Relaxed surfaces of LuLaTeO6 (P212121)

Miller indices refer to the conventional cell with roughly a = 8.8 Å, b = 5.4 Å, c = 10.6 Å. A slab's termination, or an adsorbate's site, needn't be the most stable one. Unless it was free, the lattice is the bulk crystal's, which may come from another functional.

A (112) slab (12 La, 12 Lu, 72 O and 12 Te atoms), relaxed in r2SCAN with the first 36 atoms held:
108
Lattice="10.3471 0 0 -4.6522 14.0295 0 0 0 25.5031" pbc="T T F"
O 6.883 6.059 11.297
O -2.266 8.809 11.429
O 0.268 2.502 11.601
O 1.259 5.337 11.636
O -1.377 13.279 11.79
O 7.058 1.36 11.925
Te 1.891 3.559 11.926
O 2.147 9.347 11.869
O -3.966 12.093 11.932
Te -1.939 6.961 12.007
Lu -0.01 9.783 12.13
O 3.665 4.2 12.207
Lu 1.18 0.242 12.368
O 2.645 1.867 12.399
La 4.859 6.184 12.506
O -0.287 7.676 12.65
O 4.524 8.639 12.604
O 0.757 11.851 12.692
La 2.781 13.067 12.657
Lu 4.802 2.184 12.798
O -1.33 5.352 12.831
La 8.587 3.058 12.886
La 6.552 9.986 12.985
O -1.493 10.868 13.39
O 9.619 0.398 13.477
O 7.285 7.441 13.518
Te -0.768 12.675 13.493
Te 2.901 9.101 13.609
O 6.286 3.576 13.707
O 1.224 3.876 13.73
Lu 0.765 6.057 13.738
O 2.673 7.176 13.747
O 3.569 10.931 13.684
O 5.007 0.207 13.769
O -2.421 13.406 14.117
O 1.127 9.464 14.206
O -0.66 9.427 7.664
O 0.73 11.915 8.015
O 3.298 5.399 8.063
O 4.228 8.153 8.11
O 5.911 2.029 8.329
O 5.023 12.373 8.395
O 2.743 1.342 8.544
O 6.644 7.031 8.515
Te 4.781 6.46 8.619
Te 0.771 10.119 8.638
O -0.511 4.386 8.726
Lu 2.925 12.772 8.837
Lu 4.01 3.063 8.857
O 5.601 4.772 8.952
La -2.593 9.255 9.118
O 2.591 10.609 9.065
O 8.306 0.911 9.218
La 0.246 2.062 9.165
O 1.405 8.398 9.189
O -2.807 11.635 9.345
Lu 7.797 5.139 9.368
La 1.053 5.916 9.37
La -1.067 13.445 9.441
Te 6.702 1.642 9.994
O 2.12 3.54 10.006
O 1.412 13.817 10.03
O -0.294 10.48 10.122
Te 5.814 12.104 10.078
O -1.209 6.681 10.224
Lu 3.615 9.061 10.173
O 5.558 10.141 10.209
O -3.909 13.969 10.215
O 4.082 6.854 10.338
O 7.654 3.273 10.363
O 4.939 2.232 10.636
O 3.984 12.394 10.738
O 4.085 2.978 14.756
O 5.235 5.848 14.883
O 3.038 13.621 15.04
O 8.894 2.401 15.078
O 6.026 10.331 15.163
O -0.625 6.583 15.334
Te 9.349 0.516 15.436
O -0.525 12.319 15.401
Te 5.54 3.992 15.495
O 3.453 9.042 15.456
Lu 7.524 6.875 15.713
O 0.788 1.121 15.817
O 1.656 5.473 15.878
O 5.407 12.863 15.936
La 2.181 2.981 16.021
Lu 3.834 11.274 15.953
O 7.22 4.738 16.107
La 0.157 10.168 16.181
Lu -2.656 13.255 16.235
La 5.57 0.065 16.311
O -2.106 8.952 16.259
O 6.228 2.444 16.419
La 3.631 6.882 16.416
O 1.822 11.55 16.699
O 3.404 0.693 16.794
O 5.963 7.969 16.844
Te 6.623 9.81 16.831
O 4.302 4.508 16.859
Lu 8.333 3.081 16.984
Te 0.108 6.005 16.983
O 8.634 0.969 17.157
O -0.027 4.118 17.304
O -2.621 11.28 17.3
O 1.234 7.337 17.627
O 5.06 10.411 17.645
O -1.542 6.35 17.728

A (012) slab (12 La, 12 Lu, 72 O and 12 Te atoms), relaxed in r2SCAN:
108
Lattice="8.8091 0 0 0 15.1413 0 0 0 27.546" pbc="T T F"
O 4.944 13.248 7.914
O 0.935 8.561 8.735
O 3.15 3.95 8.883
O 3.836 10.762 8.864
O 1.403 11.329 8.994
La 4.432 2.096 9.087
O 6.09 3.988 9.051
O 6.865 11.605 9.135
Lu 3.086 12.88 9.073
O 6.253 0.092 9.248
La 4.458 5.989 9.331
O 6.432 7.79 9.269
O 3.661 8.31 9.268
Te 2.319 9.652 9.265
Te 6.13 13.336 9.347
O 3.268 15.096 9.462
Lu 5.664 9.687 9.599
O 0.578 0.381 9.661
Lu 1.492 3.857 10.337
O 8.41 5.174 10.252
O 8.33 2.699 10.544
La 8.308 7.497 10.465
O 4.743 12.892 10.534
Te 6.956 3.993 10.753
O 7.412 13.566 10.756
Te 1.973 0.19 10.868
O 2.632 2.048 10.896
O 2.649 5.689 10.895
O 1.935 13.375 10.886
Lu 7.579 0.677 10.991
O 5.783 2.393 11.063
O 5.845 5.539 11.11
O 1.931 9.746 11.086
La 0.078 11.753 11.063
O 7.475 9.735 11.255
O 4.939 9.466 11.602
O 0.615 0.378 12.217
O 3.155 0.048 12.489
O 1.271 4.259 12.516
O 1.328 7.258 12.64
O 7.087 4.074 12.708
Te 2.509 5.694 12.822
O 6.954 7.677 12.806
Lu 3.119 9.006 12.787
O 6.337 0.215 12.877
Te 6.379 9.544 12.881
La 4.508 13.191 12.884
O 3.942 4.423 13.036
O 3.907 6.983 13.009
O 6.32 11.485 12.975
La 4.383 2.125 13.091
Lu 5.798 5.84 13.331
O 3.297 11.229 13.322
O 0.609 11.778 13.382
O 5.013 9.201 14.164
O 7.702 9.75 14.224
Lu 1.393 15.139 14.215
O 8.346 1.415 14.51
La 8.787 3.712 14.455
O 8.311 13.996 14.537
O 1.915 9.493 14.571
Te 6.913 0.144 14.724
O 1.933 5.622 14.669
La 0.104 7.788 14.662
Te 1.975 11.435 14.665
O 2.549 13.302 14.74
O 2.682 1.763 14.838
Lu 7.523 11.973 14.759
O 5.733 13.72 14.906
O 5.676 1.578 15.03
O 7.56 5.789 15.057
O 5.02 5.459 15.329
O 0.535 11.513 15.944
O 3.071 11.244 16.291
O 1.44 0.299 16.436
O 1.378 3.445 16.483
La 4.483 9.226 16.483
O 6.336 11.233 16.46
O 7.037 3.789 16.65
Lu 3.174 5.161 16.555
O 7.054 0.149 16.65
Te 6.378 5.647 16.678
O 6.339 7.604 16.66
Te 2.552 1.845 16.793
O 3.007 7.412 16.79
O 3.926 3.139 17.002
O 0.338 8.087 17.012
La 3.904 13.482 17.081
Lu 5.896 1.981 17.209
O 4.005 0.663 17.294
O 4.982 5.456 17.885
Lu 1.259 11.292 17.947
O 7.673 5.883 18.084
Te 1.726 7.643 18.199
La 0.053 14.989 18.215
O 1.848 5.745 18.298
Te 6.723 11.327 18.281
O 8.066 12.668 18.278
O 2.028 13.188 18.277
O 2.46 9.374 18.411
O 1.686 1.85 18.495
La 0.027 3.741 18.459
Lu 7.491 8.099 18.473
O 5.807 9.65 18.552
O 7.555 1.888 18.663
O 8.24 10.217 18.682
O 5.34 12.418 18.811
O 0.539 7.731 19.632

A (210) slab (12 La, 12 Lu, 72 O and 12 Te atoms), relaxed in r2SCAN with the first 42 atoms held:
108
Lattice="10.5549 0 0 0 13.9804 0 0 0 26.1235" pbc="T T F"
O 2.663 8.592 11.1
O 5.398 1.615 11.24
O 2.267 5.705 11.255
O 7.545 11.051 11.449
O 0.12 1.161 11.463
O 7.941 8.164 11.603
O 4.638 4.368 11.716
Te 6.584 9.495 12.007
Te 3.971 2.624 12.104
O 2.962 0.943 12.214
O 8.288 13.906 12.237
La 6.328 5.853 12.343
La 4.227 12.811 12.317
O 2.316 11.237 12.449
O 10.395 4.504 12.5
O 0.639 7.241 12.483
O 5.437 8.036 12.454
Lu 7.044 1.655 12.742
O 7.892 3.697 12.801
O 5.157 10.548 12.817
Lu 8.788 11.901 13.037
Lu 3.511 9.07 13.087
O 2.614 3.293 13.323
O 10.434 10.423 13.307
Lu 1.767 5.336 13.382
O 5.118 2.487 13.624
O 5.917 13.73 13.64
O 7.593 9.733 13.674
O 0.16 12.935 13.669
La 1.051 1.138 13.781
La 9.504 8.16 13.807
O 8.239 6.047 13.91
O 3.01 7.065 13.886
Te 9.249 4.366 14.02
Te 1.306 11.476 14.117
O 9.916 2.622 14.408
O 2.663 12.807 14.52
O 5.398 5.829 14.66
O 2.267 9.92 14.675
O 7.545 1.285 14.869
O 0.12 5.376 14.883
O 7.941 12.379 15.023
O 7.293 6.653 7.936
O 5.375 11.372 7.879
O 4.539 0.075 8.126
O 7.629 3.722 8.472
O 5.077 3.971 8.518
Te 6.513 5.22 8.808
O 8.429 9.784 8.82
Te 4.081 12.377 8.808
O 2.993 10.767 8.889
O 10.268 0.602 9.037
O 2.283 6.967 9.042
La 6.254 1.627 9.062
La 4.118 8.492 9.127
O 1.146 3.433 9.344
Lu 7.145 11.31 9.292
O 7.742 13.485 9.443
O 5.046 6.301 9.507
Lu 8.67 7.892 9.533
Lu 3.129 4.687 9.599
O 2.58 13.148 9.78
Lu 1.608 1.304 9.921
O 10.275 6.279 9.97
O 0.191 8.757 10.116
La 9.685 3.903 10.237
O 5.877 9.499 10.227
O 3.274 2.675 10.341
O 5.187 12.328 10.3
O 7.546 5.514 10.359
La 1.046 10.928 10.396
Te 9.192 0.193 10.525
O 8.158 1.862 10.546
Te 1.233 7.227 10.651
O 9.924 12.415 10.867
O 4.646 8.556 15.257
Te 6.511 13.744 15.473
O 2.88 5.129 15.578
Te 3.914 6.797 15.599
La 6.324 10.042 15.728
O 2.269 1.477 15.765
O 8.552 4.315 15.782
O 10.464 8.642 15.823
La 4.407 3.087 15.886
O 0.6 11.472 15.897
O 5.468 12.214 16.007
O 4.997 0.711 16.153
Lu 6.885 5.686 16.203
O 7.858 7.822 16.343
Lu 8.406 2.304 16.524
O 10.324 0.689 16.617
Lu 3.393 13.079 16.59
O 2.465 7.486 16.68
O 6.424 3.558 16.78
Lu 1.867 9.661 16.832
La 9.396 12.478 16.997
O 7.561 0.023 17.082
La 0.977 5.363 17.061
O 4.991 6.388 17.087
O 8.271 10.204 17.234
Te 1.235 1.77 17.315
Te 9.358 8.593 17.315
O 3.152 11.187 17.304
O 10.354 3.019 17.606
O 2.351 3.268 17.652
O 9.816 6.915 17.997
O 2.016 0.337 18.188
O 0.098 9.598 18.244

A (100) slab (8 La, 8 Lu, 48 O and 8 Te atoms), relaxed in r2SCAN with the first 36 atoms held:
72
Lattice="5.428 0 0 0 10.5549 0 0 0 32.9414" pbc="T T F"
La 4.091 4.227 12.225
O 2.544 5.917 12.673
O 0.577 7.545 12.659
O 3.143 0.16 13.197
O 5.23 2.316 13.319
Lu 4.345 8.788 13.357
O 2.706 2.663 13.938
O 0.106 5.157 14.039
Te 1.434 6.584 14.073
Te 3.994 1.306 14.464
O 5.322 10.434 14.498
O 2.722 7.941 14.598
Lu 1.083 3.511 15.18
O 0.198 7.593 15.218
O 2.285 5.437 15.34
O 2.884 0.639 15.864
O 4.851 2.267 15.877
La 1.337 9.504 16.312
La 4.051 6.328 16.629
O 2.137 3.01 17.064
O 0.17 4.638 17.078
O 4.999 10.395 17.601
O 2.912 8.239 17.724
Lu 3.797 1.767 17.762
O 0.008 7.892 18.343
O 2.608 5.398 18.443
Te 1.28 3.971 18.478
O 2.82 0.12 18.903
Te 4.148 9.249 18.868
O 5.42 2.614 19.003
O 2.516 2.962 19.622
Lu 1.631 7.044 19.584
O 0.429 5.118 19.745
O 3.291 8.288 20.282
O 5.258 9.916 20.268
La 1.377 1.051 20.717
O 2.556 3.037 8.229
O 0.618 4.889 8.232
La 4.179 6.178 8.298
O 4.633 10.208 8.567
O 2.827 7.978 9.025
Lu 3.807 1.587 9.171
Te 1.485 3.855 9.571
O 5.297 7.661 9.671
O 0.175 2.471 9.873
O 2.868 5.25 9.894
Te 4.039 9.147 10.003
O 2.774 0.062 10.254
O 2.603 2.799 10.831
Lu 1.639 6.983 10.791
O 0.525 4.91 10.871
O 5.231 9.884 11.327
O 3.243 8.277 11.531
La 1.349 0.945 11.931
La 4.063 4.332 21.011
O 0.529 7.555 21.411
O 2.517 5.948 21.614
O 3.239 0.367 22.071
O 5.317 2.478 22.11
Lu 4.353 8.849 22.151
O 0.06 5.215 22.687
Te 1.325 6.685 22.938
O 0.154 0.028 23.047
O 2.889 2.806 23.069
O 2.583 8.172 23.27
Te 4.199 1.423 23.37
Lu 1.093 3.69 23.77
O 0.113 7.854 23.916
O 1.919 5.625 24.374
La 1.465 9.654 24.644
O 3.332 0.388 24.71
O 5.27 2.241 24.713

A (112) slab (12 La, 12 Lu, 72 O and 12 Te atoms), relaxed in r2SCAN with the first 38 atoms held:
108
Lattice="10.3471 0 0 -4.6522 14.0295 0 0 0 25.9801" pbc="T T F"
O -2.421 13.406 11.207
O 1.127 9.464 11.297
O 4.035 3.014 11.864
O 5.234 5.765 11.996
O 8.758 2.293 12.203
O 3.116 13.487 12.167
O -0.7 6.302 12.436
O 6.122 10.235 12.357
Te 9.391 0.515 12.493
O 3.534 9.048 12.499
O -0.442 12.345 12.491
Te 5.56 3.916 12.574
Lu 7.49 6.739 12.696
O 0.818 1.156 12.774
Lu 4.028 11.227 12.935
O 5.493 12.852 12.966
La 2.011 3.14 13.073
O 7.213 4.631 13.216
O 1.677 5.594 13.17
La -0.066 10.022 13.224
O -2.09 8.807 13.259
O 6.17 2.308 13.398
Lu -2.698 13.169 13.365
La 5.74 0.014 13.453
La 3.705 6.942 13.552
O 6.006 7.824 13.957
O 2.119 11.383 14.043
O 4.437 4.397 14.085
Te 6.732 9.63 14.06
Te 0.054 6.056 14.175
O 3.438 0.532 14.274
O 8.723 0.832 14.297
Lu 8.265 3.013 14.305
O -0.174 4.132 14.313
O 0.722 7.886 14.251
O -2.492 11.192 14.336
O 5.079 10.361 14.683
O -1.72 6.42 14.773
O 6.845 6.383 8.27
O 5.165 13.173 8.269
O 0.461 2.415 8.64
O -2.116 8.867 8.575
O 1.398 5.161 8.677
O -1.565 13.071 8.877
O 2.169 9.304 8.958
O 3.814 4.04 9.089
Te 1.953 3.466 9.173
Te -2.058 7.075 9.221
O 5.709 12.191 9.224
O 6.992 1.403 9.261
Lu 1.186 0.112 9.361
Lu 0.09 9.767 9.384
O 2.78 1.771 9.452
La 4.869 6.215 9.68
O -0.255 7.588 9.655
O 0.795 11.904 9.729
La 3.07 13.114 9.688
O -1.439 5.366 9.794
Lu 4.972 2.106 9.923
La 8.575 2.869 9.925
O 4.681 8.576 9.92
La 6.547 10.167 10.078
Te -0.775 12.672 10.542
O 9.64 0.49 10.586
O -1.452 10.81 10.573
O 7.228 7.521 10.698
Te 2.953 9.093 10.651
O 6.299 3.641 10.802
Lu 0.777 6.031 10.763
O 2.687 7.128 10.798
O 3.57 10.934 10.777
O 4.923 0.226 10.898
O 1.277 3.839 10.902
O -3.43 13.983 15.326
O 2.457 2.808 15.44
O 0.227 10.482 15.615
O 1.362 13.297 15.605
O 3.341 7.156 15.751
O 0.703 6.017 15.973
O 7.003 9.242 15.953
Te 1.874 11.437 15.993
Te 2.691 0.93 16.089
O 6.761 3.338 16.075
Lu 4.564 3.777 16.129
O 3.653 12.057 16.378
O 9.222 2.415 16.543
Lu 1.018 8.209 16.525
O 2.615 9.75 16.466
La 4.982 13.952 16.603
O 4.372 1.705 16.785
Lu 4.893 10.143 16.803
La 7.787 6.971 16.856
La -1.918 10.998 16.877
La 0.794 3.907 16.967
O -1.275 13.394 16.956
O 5.446 5.67 17.072
O -0.96 8.451 17.308
O 1.469 1.478 17.435
O 3.1 4.845 17.415
O 6.278 11.607 17.396
Te 3.841 6.669 17.455
Lu 0.885 13.993 17.505
O -1.547 4.748 17.578
O 7.406 0.981 17.733
Te 7.773 3.02 17.66
O 1.16 11.869 17.713
O 4.957 8.14 17.872
O 2.271 7.307 18.221

A (211) slab (16 La, 16 Lu, 96 O and 16 Te atoms), relaxed in r2SCAN with the first 58 atoms held:
144
Lattice="11.8688 0 0 -4.9647 13.0692 0 0 0 28.5138" pbc="T T F"
O 4.752 9.47 11.884
O 7.418 10.715 12.046
O 1.086 2.545 12.149
O 3.21 4.223 12.084
O 2.543 7.913 12.059
O 2.962 11.735 12.102
La 0.918 0.06 12.338
Te 2.876 9.837 12.266
La 4.389 6.354 12.547
Te -2.988 9.473 12.462
O 0.338 4.948 12.58
O 8.215 5.925 12.744
Lu -0.416 11.487 12.802
O 9.547 3.343 13.013
Te 7.752 4.084 12.979
La 0.323 7.277 12.961
O -1.887 8.026 13.036
O 1.08 9.871 13.007
O 7.121 2.284 13.051
Lu 4.859 2.531 13.059
La 8.721 0.556 13.22
O 5.876 4.498 13.31
Te 1.747 3.922 13.36
O 4.895 0.399 13.665
O 7.634 8.758 13.723
O -2.327 10.804 13.723
Lu 5.769 9.899 13.82
O 3.506 9.93 14.065
O 5.78 12.088 14.137
O 2.994 2.731 14.187
O 2.365 5.58 14.162
O 5.184 7.639 14.327
O 0.903 0.652 14.623
Lu 8.561 6.965 14.638
O 0.646 3.482 14.853
O 8.084 4.466 14.876
O 2.27 13.036 15.138
O 9.9 1.212 15.3
O 0.728 7.788 15.338
O 0.061 11.479 15.313
O 5.444 2.232 15.356
O -1.397 6.11 15.403
Te 5.358 0.334 15.519
La 10.304 3.625 15.591
Te 6.398 13.039 15.716
O -2.144 8.513 15.834
La 1.906 9.92 15.801
O 5.732 9.49 15.998
Lu 2.067 1.984 16.056
Te 5.27 7.65 16.232
La -2.159 10.843 16.215
O 3.563 0.367 16.261
O 4.639 5.85 16.305
Lu 2.376 6.096 16.313
O 7.065 6.908 16.267
O -4.37 11.591 16.29
La 6.239 4.122 16.473
O 3.393 8.063 16.563
O 11.108 0.177 7.869
O 0.772 6.518 8.092
Lu -3.623 12.645 8.382
O 5.257 7.949 8.475
O -3.812 10.581 8.512
O 0.581 9.488 8.566
O 7.091 5.731 8.685
O 4.888 4.363 8.79
O -1.964 7.002 8.838
O 5.758 0.638 8.863
O -1.503 12.036 8.95
O 2.816 1.418 9.104
Te 5.316 6.225 9.133
La -1.547 9.587 9.054
La 6.766 2.759 9.35
O 10.783 2.337 9.446
Te -0.455 6.01 9.377
Lu 1.871 8.107 9.368
Te 10.361 0.522 9.576
O 8.407 0.951 9.562
O 4.65 11.806 9.712
La 2.776 3.686 9.812
O 0.565 4.455 9.774
O 3.494 6.295 9.762
La 6.318 10.01 9.89
Lu 2.37 12.073 9.87
Te 4.211 0.365 9.996
O -4.73 12.744 10.128
O 2.514 9.931 10.38
Lu 8.267 6.318 10.49
O -1.714 5.186 10.568
O 0.215 7.315 10.56
O 4.819 2.114 10.81
O 5.989 6.544 10.86
O 8.262 8.492 10.884
O 0.505 12.297 10.955
O 7.611 4.051 11.056
Lu -0.849 3.305 11.353
O -1.582 10.166 11.374
O 3.13 0.059 11.54
O 10.42 0.922 11.562
Te -0.736 7.481 16.612
O 0.166 1.273 17.02
O 2.425 3.976 16.954
O 5.162 12.336 17.021
Lu 8.227 0.383 17.189
O 5.967 0.385 17.344
O 0.498 6.262 17.414
O -0.09 9.113 17.475
O 2.644 11.132 17.541
O 8.211 2.499 17.561
O 10.161 4.222 17.827
Lu 6.061 10.521 17.936
O -1.84 7.108 18.119
O 5.638 8.118 18.108
O 4.774 3.496 18.292
O 7.336 4.848 18.436
O -1.709 11.539 18.417
O 2.556 1.924 18.51
O 8.061 9.755 18.634
O 3.037 5.771 18.716
Te 2.884 3.853 18.826
La 7.809 7.091 18.914
La 4.422 0.495 19.074
Te 8.836 3.567 19.09
Lu -0.466 5.61 19.314
La 0.295 1.451 19.411
O 1.06 3.89 19.444
Te 2.687 11.12 19.396
O 7.119 11.972 19.425
O 3.256 12.884 19.405
O 4.435 10.31 19.468
O 10.129 2.329 19.714
La 3.939 7.653 19.661
Lu -0.125 9.26 19.675
Te -3.034 11.195 19.71
O 0.859 11.541 19.798
O 2.109 9.35 19.87
Lu 5.782 4.338 20.066
O 9.367 5.113 20.103
O 7.439 3.026 20.26
O 5.811 6.44 20.282
O 0.078 7.361 20.267
O 3.693 3.698 20.534
O -2.537 12.84 20.489
O -2.069 9.969 20.704

A (101) slab (8 La, 8 Lu, 48 O and 8 Te atoms), relaxed in r2SCAN with the first 24 atoms held:
72
Lattice="5.428 0 0 0 13.748 0 0 0 28.9682" pbc="T T F"
O 0.429 6.027 12.028
Lu 3.797 2.184 12.652
O 2.544 7.754 12.85
O 2.722 10.541 13.031
O 5.42 3.63 13.062
O 2.516 4.293 13.315
La 1.337 12.84 13.345
Te 1.434 9.163 13.497
La 4.091 6.169 13.588
O 0.198 10.671 13.729
O 4.999 0.602 13.764
O 0.106 8.046 14.385
O 2.82 1.651 14.583
O 2.285 9.094 15.205
O 2.912 12.773 15.239
La 1.377 3.528 15.38
Te 4.148 0.533 15.471
La 4.051 10.604 15.623
O 5.23 5.403 15.653
O 2.706 6.067 15.906
O 0.008 12.903 15.937
O 5.258 1.943 16.118
Lu 1.083 7.513 16.316
O 3.143 3.669 16.941
O 3.198 9.771 7.671
O 2.395 3.356 8.409
O 2.781 7.171 8.686
La 3.76 4.908 8.927
Te 4.012 8.647 8.861
La 1.382 11.712 8.949
O 5.294 13.504 8.867
O 5.316 7.298 9.109
O 2.609 0.304 9.291
O 5.37 9.937 9.377
Lu 1.255 1.958 9.481
O 0.185 3.995 10.235
O 3.283 11.751 10.188
Te 4.084 13.507 10.37
O 3.167 8.968 10.507
Lu 1.546 7.42 10.616
O 4.876 1.428 10.83
O 2.595 5.414 10.891
O 2.112 2.663 11.345
O 0.063 12.372 11.266
Lu 4.378 10.446 11.608
Te 1.253 4.328 11.786
O 0.547 8.989 11.816
O 3.038 0.015 11.973
O 0.324 9.682 16.995
O 3.261 0.707 17.152
Te 3.967 5.368 17.182
Lu 1.664 12.998 17.36
O 4.826 7.033 17.623
O 2.777 11.072 17.702
O 5.309 4.282 18.077
O 2.162 8.268 18.138
Lu 4.26 2.276 18.352
O 0.453 0.729 18.461
Te 1.37 9.937 18.599
O 2.899 5.701 18.733
O 0.569 11.693 18.78
Lu 3.969 7.739 19.487
O 2.656 13.507 19.591
O 5.323 9.392 19.678
O 2.602 2.398 19.859
La 1.046 4.788 20.041
La 4.096 11.732 20.019
Te 1.298 1.05 20.107
O 2.58 9.94 20.101
O 0.067 2.525 20.282
O 5.109 6.34 20.559
O 0.484 13.673 21.298

A (102) slab (12 La, 12 Lu, 72 O and 12 Te atoms), relaxed in r2SCAN:
108
Lattice="5.428 0 0 0 20.5379 0 0 0 29.0526" pbc="T T F"
O 0.689 0.75 8.243
Lu 1.653 19.41 8.176
O 0.607 15.775 8.318
O 4.64 5.919 8.462
O 5.329 11.595 8.678
O 2.697 12.264 8.801
Lu 1.085 13.681 8.776
O 2.721 17.635 8.819
La 1.293 4.891 8.901
O 2.51 7.517 9.039
O 2.614 2.759 9.103
La 1.379 9.697 9.269
O 0.344 18.38 9.394
O 2.622 20.43 9.673
Te 1.407 1.5 9.846
Te 1.338 16.709 9.794
O 0.231 3.028 9.888
Te 4.023 6.828 10.001
O 5.125 8.388 9.958
Te 4.063 11.963 10.1
O 4.922 13.689 10.129
O 2.166 14.979 10.109
O 3.191 10.29 10.482
O 2.822 5.338 10.587
O 0.024 5.81 10.921
La 4.064 19.039 10.931
O 0.145 0.534 11.008
O 5.366 16.507 11.127
O 0.009 11.166 11.285
O 2.439 17.209 11.379
O 2.307 1.744 11.544
La 3.97 3.365 11.451
O 3.005 12.76 11.486
Lu 3.807 15.021 11.498
O 3.352 7.565 11.654
Lu 4.351 9.406 12.187
Lu 1.654 6.295 12.364
O 0.673 8.253 12.768
O 5.041 13.896 13.018
Lu 1.045 0.716 13.063
O 0.186 2.914 13.098
La 1.377 12.328 13.095
O 5.152 19.015 13.116
O 2.621 19.696 13.22
O 2.624 4.481 13.282
O 2.769 10.064 13.547
O 2.829 15.132 13.497
La 1.357 17.235 13.565
O 0.4 5.445 14.063
O 0.233 10.405 14.144
O 2.546 7.339 14.268
Te 1.242 3.757 14.435
Te 1.465 8.897 14.393
O 4.786 0.671 14.483
O 2.072 2.042 14.57
Te 3.956 19.493 14.617
Te 4.179 14.353 14.66
O 5.26 15.911 14.784
O 2.947 12.845 14.908
O 3.114 17.805 14.989
La 4.071 6.015 15.488
O 0.055 13.186 15.506
O 0.115 8.118 15.556
O 5.335 3.554 15.833
O 5.338 18.769 15.771
O 2.438 4.236 15.937
Lu 3.759 1.996 15.989
O 2.327 9.354 16.035
La 4.091 10.922 15.958
O 2.9 20.336 15.954
O 3.387 14.997 16.284
Lu 4.368 16.955 16.688
Lu 1.637 13.844 16.866
O 0.638 15.686 17.398
O 5.021 0.968 17.508
Lu 1.093 8.229 17.555
O 0.292 10.49 17.566
La 1.256 19.885 17.602
O 5.153 6.041 17.674
O 2.723 12.085 17.768
O 2.652 6.743 17.926
O 2.859 2.178 18.045
La 1.35 4.211 18.122
O 2.738 17.441 18.132
O 0.108 17.912 18.465
O 0.477 12.96 18.57
O 4.88 8.271 18.944
O 2.208 9.562 18.924
Te 1.349 11.287 18.952
O 2.411 14.862 19.095
Te 1.309 16.422 19.052
Te 4.121 1.212 19.206
O 2.945 20.222 19.165
Te 4.052 6.541 19.258
O 5.336 2.82 19.38
O 3.058 4.87 19.659
La 4.093 13.553 19.784
O 5.328 20.492 19.95
O 5.224 15.733 20.014
O 0.007 5.615 20.233
La 4.007 18.36 20.152
Lu 3.799 9.569 20.277
O 5.411 10.986 20.252
O 2.615 11.655 20.375
O 1.926 17.331 20.591
O 3.321 7.475 20.734
O 3.403 1.962 20.809
Lu 4.367 3.84 20.876

A (010) slab (8 La, 8 Lu, 48 O and 8 Te atoms), relaxed in r2SCAN:
72
Lattice="8.8091 0 0 0 10.5549 0 0 0 26.4809" pbc="T T F"
O 2.452 0.041 8.007
O 1.062 2.558 8.05
O 8.202 8.676 8.094
O 6.079 10.413 8.153
O 3.758 2.683 8.525
O 6.456 3.497 8.497
Te 2.275 1.57 9.101
La 4.795 4.841 9.098
Lu 1.275 9.133 9.08
La 8.666 4.043 9.22
Lu 5.534 1.654 9.291
Te 6.982 9.343 9.362
O 0.854 0.473 9.918
O 5.895 7.976 10.003
O 3.632 0.75 10.301
O 0.615 6.006 10.542
O 2.464 8.076 10.523
O 1.8 2.792 10.563
O 8.373 8.902 10.626
O 6.477 0.132 10.691
O 6.509 5.294 10.656
O 3.28 5.435 10.805
O 7.714 2.904 10.974
O 5.06 3.071 10.995
Lu 7.601 7.002 11.571
Te 2.048 6.581 11.71
La 4.23 9.559 11.781
La 8.663 0.951 11.958
Te 6.473 3.902 12.047
Lu 3.105 3.457 12.147
O 0.643 7.422 12.718
O 7.706 5.089 12.874
O 3.232 7.55 12.928
O 4.988 4.592 12.975
O 2.006 5.118 13.051
O 6.335 7.858 13.108
O 6.879 2.58 13.373
O 2.399 10.396 13.43
O 8.226 9.869 13.506
O 1.172 2.272 13.553
O 5.507 10.366 13.607
O 3.761 2.145 13.762
Lu 1.299 8.735 14.333
Te 6.74 9.18 14.434
La 4.551 6.229 14.523
La 0.174 4.282 14.7
Te 2.357 1.304 14.77
Lu 5.613 1.725 14.91
O 5.499 8.181 15.507
O 8.154 8.349 15.486
O 1.125 0.157 15.676
O 6.705 0.017 15.825
O 6.737 5.409 15.79
O 3.789 0.729 15.939
O 4.841 3.625 15.855
O 2.605 8.069 15.918
O 1.94 2.799 15.958
O 0.773 6.027 16.179
O 7.318 2.699 16.478
O 3.55 5.75 16.563
Te 6.231 4.066 17.119
Lu 7.679 6.932 17.189
La 4.548 9.321 17.261
Lu 3.13 3.856 17.401
Te 2.13 6.848 17.38
La 8.419 10.118 17.383
O 0.647 7.961 17.956
O 6.758 8.774 17.984
O 7.135 5.135 18.328
O 5.012 3.398 18.387
O 3.343 7.836 18.431
O 1.953 5.318 18.474
